Relaxed surfaces of Ti4ON4 (I4/m)

Miller indices refer to the conventional cell with roughly a = 6.6 Å, c = 4.1 Å. A slab's termination, or an adsorbate's site, needn't be the most stable one. Unless it was free, the lattice is the bulk crystal's, which may come from another functional.

A (130) slab (20 N, 5 O and 20 Ti atoms), relaxed in r2SCAN:
45
Lattice="4.1405 0 0 2.0703 10.4464 0 0 0 23.1976" pbc="T T F"
N 4.141 10.406 7.244
N 4.141 2.074 7.39
Ti 4.141 4.324 7.446
N 2.07 8.484 7.441
N 2.07 4.049 7.464
O 4.141 6.228 7.499
Ti 4.141 8.372 7.531
Ti 2.07 2.042 7.55
Ti 2.07 10.436 7.582
N 4.141 4.174 9.369
O 4.141 0.004 9.468
N 2.07 2.137 9.482
Ti 2.07 4.261 9.516
Ti 2.07 8.265 9.465
N 4.141 8.304 9.473
Ti 4.141 2.106 9.557
Ti 4.141 6.226 9.571
N 2.07 6.272 9.61
Ti 2.07 2.053 11.507
N 2.07 0.009 11.642
N 4.141 2.037 11.586
O 2.07 4.179 11.599
N 4.141 6.32 11.612
N 2.07 8.348 11.556
Ti 4.141 8.425 11.567
Ti 2.07 10.378 11.631
Ti 2.07 6.304 11.691
N 2.07 2.085 13.587
Ti 4.141 2.132 13.627
Ti 4.141 6.251 13.641
Ti 2.07 0.092 13.733
N 4.141 0.053 13.725
Ti 2.07 4.096 13.681
N 2.07 6.221 13.715
O 4.141 8.353 13.73
N 4.141 4.183 13.828
Ti 2.07 6.315 15.647
Ti 4.141 8.368 15.615
O 4.141 2.13 15.699
N 2.07 4.308 15.734
Ti 2.07 10.431 15.667
Ti 4.141 4.033 15.752
N 4.141 6.283 15.807
N 4.141 10.32 15.757
N 2.07 8.398 15.954

A (001) slab (20 N, 5 O and 20 Ti atoms), relaxed in r2SCAN:
45
Lattice="6.6069 0 0 0 6.6069 0 0 0 22.981" pbc="T T F"
O 0 0 7.102
N 3.987 1.18 7.355
N 1.18 2.62 7.355
N 5.427 3.987 7.355
N 2.62 5.427 7.355
Ti 2.038 0.749 7.465
Ti 5.858 2.038 7.465
Ti 0.749 4.569 7.465
Ti 4.569 5.858 7.465
N 2.033 0.688 9.382
N 5.919 2.033 9.382
N 0.688 4.574 9.382
N 4.574 5.919 9.382
Ti 4.004 1.349 9.479
Ti 1.349 2.602 9.479
O 3.303 3.303 9.452
Ti 5.258 4.004 9.479
Ti 2.602 5.258 9.479
O 0 0 11.491
Ti 1.97 0.743 11.491
N 3.969 1.254 11.491
Ti 5.864 1.97 11.491
N 1.254 2.638 11.491
N 5.353 3.969 11.491
Ti 0.743 4.637 11.491
N 2.638 5.353 11.491
Ti 4.637 5.864 11.491
Ti 4.004 1.349 13.502
Ti 1.349 2.602 13.502
O 3.303 3.303 13.529
Ti 5.258 4.004 13.502
Ti 2.602 5.258 13.502
N 2.033 0.688 13.599
N 5.919 2.033 13.599
N 0.688 4.574 13.599
N 4.574 5.919 13.599
Ti 2.038 0.749 15.517
Ti 5.858 2.038 15.517
Ti 0.749 4.569 15.517
Ti 4.569 5.858 15.517
N 3.987 1.18 15.626
N 1.18 2.62 15.626
N 5.427 3.987 15.626
N 2.62 5.427 15.626
O 0 0 15.879

A (100) slab (32 N, 8 O and 32 Ti atoms), relaxed in r2SCAN:
72
Lattice="6.6069 0 0 0 8.281 0 0 0 27.9138" pbc="T T F"
O 0.214 0 7.424
N 2.139 2.121 8.021
N 2.139 6.16 8.021
Ti 2.006 0 8.069
Ti 2.257 4.141 8.166
N 3.981 0 8.504
N 4.043 4.141 8.566
Ti 3.931 1.977 8.887
Ti 3.931 6.304 8.887
Ti 5.94 0 8.981
N 5.893 2.077 9.343
N 5.893 6.204 9.343
Ti 5.765 4.141 9.505
Ti 1.221 2.089 9.837
Ti 1.221 6.192 9.837
N 1.259 0 9.882
N 1.231 4.141 9.854
O 3.317 2.028 10.639
O 3.317 6.253 10.639
N 5.342 4.141 11.336
N 5.388 0 11.369
Ti 5.335 2 11.439
Ti 5.335 6.281 11.439
Ti 0.764 0 11.866
N 0.696 2.07 11.866
N 0.696 6.211 11.866
Ti 0.739 4.141 12.012
Ti 2.572 2.06 12.647
Ti 2.572 6.221 12.647
N 2.634 0 12.697
N 2.647 4.141 12.669
Ti 4.645 4.141 13.244
Ti 4.635 0 13.269
N 4.575 2.069 13.298
N 4.575 6.212 13.298
O 0.012 4.141 13.91
O 6.595 0 14.003
N 2.032 2.071 14.616
Ti 1.972 4.141 14.645
N 2.032 6.21 14.616
Ti 1.962 0 14.67
N 3.96 0 15.245
N 3.972 4.141 15.216
Ti 4.035 2.081 15.267
Ti 4.035 6.2 15.267
Ti 5.868 0 15.902
N 5.911 2.071 16.047
Ti 5.843 4.141 16.048
N 5.911 6.21 16.047
Ti 1.272 2.14 16.475
N 1.218 4.141 16.545
Ti 1.272 6.141 16.475
N 1.265 0 16.578
O 3.29 2.113 17.275
O 3.29 6.169 17.275
N 5.348 4.141 18.032
N 5.376 0 18.059
Ti 5.386 2.051 18.077
Ti 5.386 6.23 18.077
Ti 0.842 0 18.408
N 0.714 2.063 18.571
N 0.714 6.218 18.571
Ti 0.667 4.141 18.933
Ti 2.676 2.163 19.026
Ti 2.676 6.118 19.026
N 2.563 0 19.348
N 2.626 4.141 19.41
Ti 4.35 0 19.748
Ti 4.601 4.141 19.845
N 4.468 2.019 19.893
N 4.468 6.262 19.893
O 6.393 4.141 20.49

A (110) slab (24 N, 6 O and 24 Ti atoms), relaxed in r2SCAN:
54
Lattice="4.1405 0 0 0 9.3436 0 0 0 28.7153" pbc="T T F"
O 0 8.948 7.433
N 0 2.543 8.051
Ti 2.07 2.415 8.191
Ti 0 7.301 8.308
N 2.07 7.15 8.372
Ti 0 0.653 8.897
N 2.07 0.813 9.17
N 0 5.497 9.311
Ti 2.07 5.567 9.468
Ti 0 3.534 9.746
N 2.07 3.538 9.745
N 0 8.218 9.994
Ti 2.07 8.405 10.151
N 0 1.967 10.978
Ti 2.07 1.794 11.139
N 2.07 6.517 11.116
Ti 0 6.376 11.243
O 2.07 9.316 11.943
O 0 4.674 12.099
N 2.07 2.747 12.938
Ti 0 2.755 12.872
Ti 2.07 7.396 12.929
N 0 7.398 12.99
N 0 0.988 13.934
Ti 2.07 0.914 13.964
Ti 0 5.545 14.01
N 2.07 5.633 13.97
N 2.07 8.383 14.745
Ti 0 8.47 14.706
N 0 3.683 14.782
Ti 2.07 3.758 14.751
N 0 6.617 15.725
Ti 0 1.917 15.844
N 2.07 1.925 15.777
Ti 2.07 6.619 15.786
O 0 9.342 16.617
O 2.07 4.7 16.773
Ti 0 7.639 17.472
Ti 2.07 2.878 17.576
N 2.07 7.498 17.6
N 0 2.705 17.738
Ti 2.07 5.61 18.564
N 0 5.798 18.722
Ti 0 1.137 18.969
N 2.07 1.133 18.97
Ti 2.07 8.448 19.247
N 0 8.519 19.404
N 2.07 3.859 19.545
Ti 0 4.019 19.818
N 2.07 6.865 20.344
Ti 0 6.714 20.407
Ti 2.07 2.257 20.524
N 0 2.128 20.665
O 0 5.067 21.283
